Relaxed structures: Immm Nb3B4(001) on Ibam SiS2(110)

9 cells of Nb3B4(001) on 3 of SiS2(110), with [3-10] along [1-13]; the film is strained by +2.3% and −4.3% in the plane and +0.6% along its normal. The learned potential PET-MAD placed the film on the substrate, for up to three pairs of terminations. DFT then relaxed up to 6 Å on each side of the interface, with the rest of the substrate held and the rest of the film rigid, and the same atoms of each slab alone.

The interface (72 B, 54 Nb, 48 S and 24 Si atoms), relaxed in r2SCAN+rVV10:
198
Lattice="-8.2868 -5.5059 0 8.2868 -5.5059 0 0 0 46.08" pbc="T T F"
S -0.003 -8.382 7.114
S -2.765 -2.876 7.114
S 2.76 -2.876 7.114
S -2.766 -6.486 8.347
S 2.758 -6.486 8.347
S -0.004 -0.981 8.347
Si -4.148 -8.07 8.71
Si -1.383 -8.069 8.709
Si 1.377 -8.07 8.71
Si 4.142 -8.069 8.709
Si -1.386 -2.564 8.71
Si 1.38 -2.564 8.709
S -5.526 -4.154 9.048
S -0.002 -4.154 9.048
S 5.523 -4.154 9.048
S -0.003 -7.75 10.302
S -2.766 -2.244 10.302
S 2.759 -2.244 10.302
S -2.762 -5.739 11.987
S 2.762 -5.739 11.987
S 0 -0.233 11.987
S -5.524 -3.794 13.13
S 0 -3.793 13.13
S 5.524 -3.793 13.13
Si -6.906 -5.358 13.565
Si -4.143 -5.358 13.565
Si -1.381 -5.358 13.565
Si 1.381 -5.358 13.565
Si 4.143 -5.358 13.565
Si 6.906 -5.358 13.565
S -5.524 -6.922 14
S 0 -6.922 14
S 5.524 -6.922 14
S 0 -10.482 15.143
S -2.762 -4.976 15.143
S 2.762 -4.976 15.143
S -2.762 -8.566 16.797
S 2.762 -8.566 16.797
S 0 -3.06 16.797
S -5.524 -6.621 17.94
S 0 -6.621 17.94
S 5.524 -6.621 17.94
Si -4.143 -8.185 18.375
Si -1.381 -8.185 18.375
Si 1.381 -8.185 18.375
Si 4.143 -8.185 18.375
Si -1.381 -2.679 18.375
Si 1.381 -2.679 18.375
S 0 -9.749 18.81
S -2.762 -4.243 18.81
S 2.762 -4.243 18.81
S -2.764 -7.822 19.963
S 2.768 -7.824 19.959
S 0.005 -2.337 19.963
S 5.952 -6.154 21.805
S 0.788 -10.042 21.981
S -0.144 -6.245 22.299
S 2.7 -5.205 22.593
S -3.558 -4.836 22.614
Si 7.531 -5.266 22.982
Si 4.606 -5.652 23.368
Si -1.7 -5.353 23.359
Si -5.883 -6.563 23.842
Si 1.047 -5.512 24.078
S 6.084 -4.225 24.331
S -0.605 -3.764 24.298
S 2.123 -9.071 24.662
S 4.764 -7.255 24.734
Si -4.387 -4.822 24.738
S 3.234 -2.881 24.688
S 0.305 -0.872 24.659
S -1.837 -6.656 25.185
Nb 3.245 -8.158 26.626
Nb -4.147 -6.958 26.565
Nb 0.383 -6.323 26.591
Nb 5.111 -5.738 26.629
Nb -6.964 -5.076 26.587
Nb -2.333 -4.564 26.587
Nb -1.463 -8.79 26.686
Nb 2.261 -3.885 26.692
Nb -0.473 -2.095 26.657
B 0.863 -8.457 27.465
B 2.739 -6.034 27.469
B 7.34 -5.432 27.483
B -4.638 -4.817 27.484
B -0.013 -4.223 27.503
B 4.588 -3.604 27.493
B -2.77 -2.379 27.502
B 1.793 -1.743 27.478
B -1.891 -6.645 27.627
B 1.813 -7.255 28.337
B -5.574 -6.028 28.322
B 3.667 -4.819 28.349
B -3.706 -3.6 28.35
B -0.037 -9.7 28.352
B -2.797 -7.882 28.387
B 6.435 -6.663 28.352
B -0.938 -5.431 28.387
B 0.885 -2.98 28.365
Nb 2.27 -9.399 29.294
Nb -0.48 -7.569 29.323
Nb 4.119 -6.949 29.312
Nb -3.275 -5.729 29.324
Nb 1.367 -5.138 29.309
Nb 5.968 -4.508 29.315
Nb -1.418 -3.306 29.307
Nb 3.194 -2.665 29.274
Nb 0.421 -0.836 29.309
B -0.024 -9.713 30.225
B -2.796 -7.879 30.236
B 1.82 -7.261 30.22
B 6.418 -6.653 30.224
B -5.56 -6.037 30.217
B -0.95 -5.428 30.236
B 3.656 -4.812 30.221
B -3.718 -3.59 30.222
B 0.888 -2.98 30.223
B 0.898 -8.486 31.167
B -1.871 -6.653 31.171
B 2.735 -6.039 31.167
B 7.339 -5.429 31.171
B -4.639 -4.813 31.165
B -0.029 -4.205 31.171
B 4.574 -3.591 31.169
B -2.79 -2.371 31.165
B 1.816 -1.757 31.162
Nb -1.409 -8.792 31.932
Nb 3.195 -8.18 31.932
Nb -4.172 -6.957 31.932
Nb 0.432 -6.345 31.932
Nb 5.036 -5.733 31.932
Nb -6.934 -5.122 31.932
Nb -2.33 -4.51 31.932
Nb 2.274 -3.898 31.932
Nb -0.489 -2.063 31.932
Nb 0.891 -8.486 33.772
Nb -1.871 -6.651 33.772
Nb 2.733 -6.039 33.772
Nb 7.337 -5.427 33.772
Nb -4.633 -4.815 33.772
Nb -0.029 -4.204 33.772
Nb 4.575 -3.592 33.772
Nb -2.792 -2.368 33.772
Nb 1.812 -1.756 33.772
B -1.411 -8.792 34.511
B 3.192 -8.181 34.511
B -4.174 -6.957 34.511
B 0.43 -6.345 34.511
B 5.034 -5.733 34.511
B -6.936 -5.122 34.511
B -2.332 -4.51 34.511
B 2.272 -3.898 34.511
B -0.491 -2.063 34.511
B 2.272 -9.404 35.461
B -0.49 -7.569 35.461
B 4.113 -6.957 35.461
B -3.253 -5.734 35.461
B 1.351 -5.122 35.461
B 5.955 -4.51 35.461
B -1.411 -3.287 35.461
B 3.192 -2.675 35.461
B 0.43 -0.84 35.461
Nb -0.029 -9.71 36.371
Nb -2.792 -7.875 36.371
Nb 1.812 -7.263 36.371
Nb 6.416 -6.652 36.371
Nb -5.554 -6.04 36.371
Nb -0.95 -5.428 36.371
Nb 3.654 -4.816 36.371
Nb -3.712 -3.593 36.371
Nb 0.891 -2.981 36.371
B 2.273 -9.405 37.28
B -0.489 -7.57 37.28
B 4.115 -6.958 37.28
B -3.251 -5.734 37.28
B 1.353 -5.123 37.28
B 5.956 -4.511 37.28
B -1.409 -3.287 37.28
B 3.194 -2.675 37.28
B 0.432 -0.84 37.28
B -1.411 -8.794 38.209
B 3.193 -8.182 38.209
B -4.173 -6.958 38.209
B 0.431 -6.347 38.209
B 5.035 -5.735 38.209
B -6.935 -5.123 38.209
B -2.331 -4.511 38.209
B 2.273 -3.9 38.209
B -0.49 -2.064 38.209
Nb 0.891 -8.487 38.934
Nb -1.871 -6.652 38.934
Nb 2.732 -6.04 38.934
Nb 7.336 -5.428 38.934
Nb -4.633 -4.817 38.934
Nb -0.03 -4.205 38.934
Nb 4.574 -3.593 38.934
Nb -2.792 -2.37 38.934
Nb 1.812 -1.758 38.934

The strained slab of Immm Nb3B4(001) alone (72 B and 54 Nb atoms), relaxed in r2SCAN+rVV10:
126
Lattice="-8.2868 -5.5059 0 8.2868 -5.5059 0 0 0 25.6" pbc="T T F"
Nb -1.326 -8.915 6.671
Nb 3.278 -8.303 6.671
Nb -4.088 -7.08 6.671
Nb 0.516 -6.468 6.671
Nb 5.12 -5.856 6.671
Nb -6.85 -5.244 6.671
Nb -2.246 -4.633 6.671
Nb 2.358 -4.021 6.671
Nb -0.405 -2.185 6.671
B 0.976 -8.609 7.401
B -1.786 -6.774 7.401
B 2.818 -6.162 7.401
B 7.422 -5.55 7.401
B -4.548 -4.938 7.401
B 0.056 -4.326 7.401
B 4.659 -3.715 7.401
B -2.707 -2.491 7.401
B 1.897 -1.879 7.401
B 0.056 -9.832 8.291
B -2.707 -7.997 8.291
B 1.897 -7.385 8.291
B -5.469 -6.162 8.291
B -0.865 -5.55 8.291
B 3.739 -4.938 8.291
B -3.627 -3.715 8.291
B 0.976 -3.103 8.291
B -1.786 -1.268 8.291
Nb -0.405 -7.691 9.247
Nb 4.199 -7.079 9.247
Nb -3.167 -5.856 9.247
Nb 1.437 -5.244 9.247
Nb 6.041 -4.633 9.247
Nb -5.929 -4.021 9.247
Nb -1.325 -3.409 9.247
Nb 3.278 -2.797 9.247
Nb 0.516 -0.962 9.247
B 0.056 -9.833 10.172
B -2.707 -7.997 10.172
B 1.897 -7.385 10.172
B -5.469 -6.162 10.172
B -0.865 -5.55 10.172
B 3.739 -4.938 10.172
B -3.628 -3.715 10.172
B 0.976 -3.103 10.172
B -1.786 -1.268 10.172
B 0.976 -8.609 11.109
B -1.786 -6.774 11.109
B 2.818 -6.162 11.109
B 7.422 -5.55 11.109
B -4.548 -4.938 11.109
B 0.056 -4.327 11.109
B 4.659 -3.715 11.109
B -2.707 -2.491 11.109
B 1.897 -1.879 11.109
Nb -1.325 -8.915 11.88
Nb 3.278 -8.303 11.88
Nb -4.088 -7.08 11.88
Nb 0.516 -6.468 11.88
Nb 5.12 -5.856 11.88
Nb -6.85 -5.244 11.88
Nb -2.246 -4.633 11.88
Nb 2.358 -4.021 11.88
Nb -0.405 -2.185 11.88
Nb 0.975 -8.609 13.72
Nb -1.787 -6.773 13.72
Nb 2.817 -6.162 13.72
Nb 7.421 -5.55 13.72
Nb -4.549 -4.938 13.72
Nb 0.055 -4.326 13.72
Nb 4.658 -3.715 13.72
Nb -2.708 -2.491 13.72
Nb 1.896 -1.879 13.72
B -1.328 -8.915 14.46
B 3.276 -8.303 14.46
B -4.09 -7.08 14.46
B 0.514 -6.468 14.46
B 5.118 -5.856 14.46
B -6.852 -5.244 14.46
B -2.248 -4.633 14.46
B 2.355 -4.021 14.46
B -0.407 -2.186 14.46
B -0.407 -7.692 15.409
B 4.197 -7.08 15.409
B -3.169 -5.856 15.409
B 1.435 -5.245 15.409
B 6.039 -4.633 15.409
B -5.931 -4.021 15.409
B -1.327 -3.409 15.409
B 3.276 -2.798 15.409
B 0.514 -0.962 15.409
Nb 0.054 -9.833 16.319
Nb -2.708 -7.998 16.319
Nb 1.896 -7.386 16.319
Nb -5.47 -6.162 16.319
Nb -0.867 -5.551 16.319
Nb 3.737 -4.939 16.319
Nb -3.629 -3.715 16.319
Nb 0.975 -3.104 16.319
Nb -1.787 -1.268 16.319
B -0.405 -7.692 17.229
B 4.199 -7.081 17.229
B -3.167 -5.857 17.229
B 1.437 -5.245 17.229
B 6.04 -4.633 17.229
B -5.929 -4.022 17.229
B -1.326 -3.41 17.229
B 3.278 -2.798 17.229
B 0.516 -0.963 17.229
B -1.327 -8.916 18.157
B 3.277 -8.305 18.157
B -4.089 -7.081 18.157
B 0.515 -6.469 18.157
B 5.119 -5.858 18.157
B -6.851 -5.246 18.157
B -2.247 -4.634 18.157
B 2.356 -4.022 18.157
B -0.406 -2.187 18.157
Nb 0.975 -8.61 18.882
Nb -1.787 -6.775 18.882
Nb 2.816 -6.163 18.882
Nb 7.42 -5.551 18.882
Nb -4.55 -4.939 18.882
Nb 0.054 -4.328 18.882
Nb 4.658 -3.716 18.882
Nb -2.708 -2.492 18.882
Nb 1.896 -1.881 18.882
